Relaxed point defects in Ti3Ge2Os5 (I4/m)

Each is one defect in a periodic cell, named by the atoms that it adds and removes. Nearby atoms may have rearranged, and its site needn't be the most stable one. Unless it was free, the lattice is the bulk crystal's, which may come from another functional.

One interstitial O atom (Ge12OOs30Ti18), relaxed in r2SCAN with the lattice free:
61
Lattice="-0.0424 -9.6536 -0.0478 -4.8486 4.7602 -9.1122 19.5055 0.1756 18.2584" pbc="T T T"
Os -3.916 -2.957 -7.638
Ge -1.963 -3.882 -6.135
Ti -2.932 -0.993 -6.113
Os -0.955 -1.931 -4.632
Os -1.923 0.939 -4.601
Ge -1.014 -6.781 -3.105
Ge 0.919 -2.886 -3.096
Ti 0.028 -0.02 -3.064
Os -0.108 -4.887 -1.567
Os 2.569 -4.004 -1.565
Os 1.99 -0.986 -1.503
Os 0.97 1.891 -1.524
Ge 1.879 -5.832 -0.007
Ti 0.909 -2.921 -0.017
Ti 0.004 0.004 -0.01
Ti 2.941 0.994 -0.01
Ge 3.85 -1.755 0.137
Os 3.886 -6.686 1.455
Os 2.915 -3.818 1.472
Os 5.832 -2.843 1.464
Os 1.902 -0.928 1.53
Os 4.905 0.082 1.522
Ti 4.859 -4.773 2.966
Ti 7.798 -3.819 3.011
Ti 3.894 -1.872 3.021
Ge 6.837 -0.928 3.015
Ti 5.874 1.984 3.031
Os 6.817 -5.743 4.525
Os 5.823 -2.876 4.499
Os 8.775 -1.88 4.546
Os 4.886 0.039 4.519
Os 7.783 1.012 4.564
Os 9.773 4.866 4.592
Ti 6.765 -0.96 6.036
Ti 9.767 0.031 6.03
Ti 8.785 -6.753 6.1
Ge 7.788 -3.83 6.061
Ti 10.716 -2.848 6.061
O 9.342 1.331 7.365
Os 9.757 -4.766 7.586
Os 12.689 -3.755 7.577
Os 8.74 -1.869 7.574
Os 11.685 -0.878 7.58
Os 11.103 2.133 7.589
Ti 9.729 0.156 9.026
Ti 11.715 -5.652 9.099
Ge 10.712 -2.776 9.089
Ti 13.637 -1.803 9.107
Ge 12.738 1.063 9.145
Os 13.63 -6.623 10.62
Os 12.683 -3.734 10.621
Os 11.673 -0.831 10.625
Os 14.619 0.108 10.662
Ti 14.593 -4.685 12.15
Ge 13.64 -1.82 12.169
Ge 15.615 2.055 12.181
Os 16.545 -5.652 13.654
Os 15.617 -2.748 13.666
Ti 17.605 -3.724 15.145
Ge 16.635 -0.762 15.168
Os 18.62 -1.717 16.718
